Relaxed structures: P63/mmc Co(10-10) on Pnma Sb2Se3(101)

7 cells of Co(10-10) on 1 of Sb2Se3(101), with [0001] along [010]; the film is strained by −0.3% and −3.2% in the plane and +1.9% along its normal. The learned potential PET-MAD placed the film on the substrate, for up to three pairs of terminations. DFT then relaxed up to 6 Å on each side of the interface, with the rest of the substrate held and the rest of the film rigid, and the same atoms of each slab alone.

The interface (Co84Sb24Se36), relaxed in r2SCAN+rVV10:
144
Lattice="3.9915 0 0 0 16.7098 0 0 0 51.2" pbc="T T F"
Se 2.996 14.915 6.699
Se 0.998 11.791 7.957
Se 0.988 8.284 8.396
Sb 1.002 14.415 8.357
Sb 2.983 6.592 8.857
Se 0.995 4.117 9.82
Sb 2.994 11.035 9.784
Sb 2.987 1.997 10.435
Se 2.996 13.41 10.794
Se 0.995 0.184 11.159
Se 2.987 6.963 11.453
Se 1.001 10.396 11.968
Sb 0.987 5.099 12.199
Se 2.994 2.97 12.83
Sb 0.998 12.845 12.846
Sb 0.998 0.626 13.81
Se 2.994 15.548 13.973
Sb 2.994 9.497 14.311
Se 2.994 12.143 14.688
Se 2.994 6.311 14.882
Se 0.998 9.389 16.103
Se 0.998 3.556 16.298
Sb 0.998 6.202 16.675
Se 0.998 0.151 17.013
Sb 2.994 15.073 17.175
Sb 2.994 2.855 18.14
Se 0.998 12.729 18.156
Sb 2.994 10.597 18.771
Se 2.994 5.293 19.047
Se 0.998 8.777 19.528
Se 2.994 15.53 19.809
Se 0.998 2.304 20.29
Sb 0.998 13.71 20.566
Sb 0.998 4.742 21.197
Se 2.994 11.578 21.181
Sb 0.998 9.234 22.161
Se 2.994 7.446 22.324
Sb 2.994 1.395 22.662
Se 2.994 4.041 23.039
Se 2.994 14.918 23.233
Se 0.998 1.286 24.454
Se 0.998 12.164 24.649
Sb 0.998 14.809 25.026
Se 0.998 8.759 25.364
Sb 2.994 6.971 25.527
Se 1.002 4.713 26.298
Sb 2.994 11.462 26.491
Sb 3.002 2.176 27.259
Se 2.959 13.949 27.492
Se 1.002 0.592 28.135
Se 3.006 7.582 28.11
Se 0.983 10.839 28.501
Sb 1.02 5.704 28.645
Se 3.043 3.657 29.434
Sb 0.865 13.221 29.362
Sb 2.23 1.643 31.259
Se 2.991 12.045 31.274
Sb 2.284 8.902 31.36
Se 2.259 5.954 31.61
Se 2.241 15.477 31.564
Co 0.228 1.365 32.901
Co 0.254 6.094 32.95
Co 0.251 10.815 32.93
Co 0.241 13.256 32.945
Co 0.236 15.656 32.937
Co 0.243 3.691 32.985
Co 0.262 8.496 32.962
Co 2.234 0.119 33.673
Co 2.23 2.524 33.727
Co 2.238 4.857 33.721
Co 2.248 7.297 33.675
Co 2.25 12.069 33.685
Co 2.239 14.428 33.735
Co 2.235 9.709 33.81
Co 0.231 0.142 35.053
Co 0.235 2.509 35.091
Co 0.242 4.907 35.089
Co 0.247 7.285 35.077
Co 0.247 9.666 35.132
Co 0.25 12.057 35.052
Co 0.238 14.456 35.087
Co 2.237 6.095 35.848
Co 2.238 15.651 35.843
Co 2.233 1.317 35.86
Co 2.232 3.705 35.878
Co 2.238 8.469 35.874
Co 2.244 10.885 35.888
Co 2.248 13.252 35.864
Co 0.238 15.643 37.244
Co 0.236 1.315 37.262
Co 0.237 3.704 37.259
Co 0.24 6.092 37.257
Co 0.241 8.477 37.269
Co 0.239 10.871 37.263
Co 0.239 13.251 37.255
Co 2.234 0.122 38.029
Co 2.233 2.508 38.032
Co 2.234 4.899 38.032
Co 2.236 7.281 38.035
Co 2.235 9.674 38.033
Co 2.238 12.066 38.043
Co 2.237 14.452 38.024
Co 0.239 0.125 39.445
Co 0.239 2.512 39.445
Co 0.239 4.899 39.445
Co 0.239 7.286 39.445
Co 0.239 9.673 39.445
Co 0.239 12.06 39.445
Co 0.239 14.447 39.445
Co 2.235 1.318 40.171
Co 2.235 3.705 40.171
Co 2.235 6.093 40.171
Co 2.235 8.48 40.171
Co 2.235 10.867 40.171
Co 2.235 13.254 40.171
Co 2.235 15.641 40.171
Co 0.239 1.318 41.622
Co 0.239 3.705 41.622
Co 0.239 6.093 41.622
Co 0.239 8.48 41.622
Co 0.239 10.867 41.622
Co 0.239 13.254 41.622
Co 0.239 15.641 41.622
Co 2.235 0.125 42.348
Co 2.235 2.512 42.348
Co 2.235 4.899 42.348
Co 2.235 7.286 42.348
Co 2.235 9.673 42.348
Co 2.235 12.06 42.348
Co 2.235 14.447 42.348
Co 0.239 0.125 43.799
Co 0.239 2.512 43.799
Co 0.239 4.899 43.799
Co 0.239 7.286 43.799
Co 0.239 9.673 43.799
Co 0.239 12.06 43.799
Co 0.239 14.447 43.799
Co 2.235 1.318 44.525
Co 2.235 3.705 44.525
Co 2.235 6.093 44.525
Co 2.235 8.48 44.525
Co 2.235 10.867 44.525
Co 2.235 13.254 44.525
Co 2.235 15.641 44.525

The strained slab of P63/mmc Co(10-10) alone (Co84), relaxed in r2SCAN+rVV10:
84
Lattice="3.9915 0 0 0 16.7098 0 0 0 25.6" pbc="T T F"
Co 0.234 1.315 7.068
Co 0.234 3.702 7.068
Co 0.234 6.089 7.068
Co 0.234 8.476 7.068
Co 0.234 10.863 7.068
Co 0.234 13.25 7.068
Co 0.234 15.637 7.068
Co 2.229 0.121 7.74
Co 2.229 2.508 7.74
Co 2.229 4.895 7.74
Co 2.229 7.282 7.74
Co 2.229 9.669 7.74
Co 2.229 12.057 7.74
Co 2.229 14.444 7.74
Co 0.234 0.121 9.159
Co 0.234 2.508 9.159
Co 0.234 4.895 9.159
Co 0.234 7.282 9.159
Co 0.234 9.669 9.159
Co 0.234 12.057 9.159
Co 0.234 14.444 9.159
Co 2.23 1.315 9.931
Co 2.23 3.702 9.931
Co 2.23 6.089 9.931
Co 2.23 8.476 9.931
Co 2.23 10.863 9.931
Co 2.23 13.25 9.931
Co 2.23 15.637 9.931
Co 0.234 1.315 11.341
Co 0.234 3.702 11.341
Co 0.234 6.089 11.341
Co 0.234 8.476 11.341
Co 0.234 10.863 11.341
Co 0.234 13.25 11.341
Co 0.234 15.637 11.341
Co 2.23 0.121 12.108
Co 2.23 2.508 12.108
Co 2.23 4.895 12.108
Co 2.23 7.282 12.108
Co 2.23 9.669 12.108
Co 2.23 12.056 12.108
Co 2.23 14.444 12.108
Co 0.234 0.121 13.526
Co 0.234 2.508 13.526
Co 0.234 4.895 13.526
Co 0.234 7.282 13.526
Co 0.234 9.669 13.526
Co 0.234 12.056 13.526
Co 0.234 14.444 13.526
Co 2.23 1.315 14.251
Co 2.23 3.702 14.251
Co 2.23 6.089 14.251
Co 2.23 8.476 14.251
Co 2.23 10.863 14.251
Co 2.23 13.25 14.251
Co 2.23 15.637 14.251
Co 0.234 1.315 15.702
Co 0.234 3.702 15.702
Co 0.234 6.089 15.702
Co 0.234 8.476 15.702
Co 0.234 10.863 15.702
Co 0.234 13.25 15.702
Co 0.234 15.637 15.702
Co 2.23 0.121 16.428
Co 2.23 2.508 16.428
Co 2.23 4.895 16.428
Co 2.23 7.282 16.428
Co 2.23 9.669 16.428
Co 2.23 12.056 16.428
Co 2.23 14.444 16.428
Co 0.234 0.121 17.879
Co 0.234 2.508 17.879
Co 0.234 4.895 17.879
Co 0.234 7.282 17.879
Co 0.234 9.669 17.879
Co 0.234 12.056 17.879
Co 0.234 14.444 17.879
Co 2.23 1.315 18.605
Co 2.23 3.702 18.605
Co 2.23 6.089 18.605
Co 2.23 8.476 18.605
Co 2.23 10.863 18.605
Co 2.23 13.25 18.605
Co 2.23 15.637 18.605
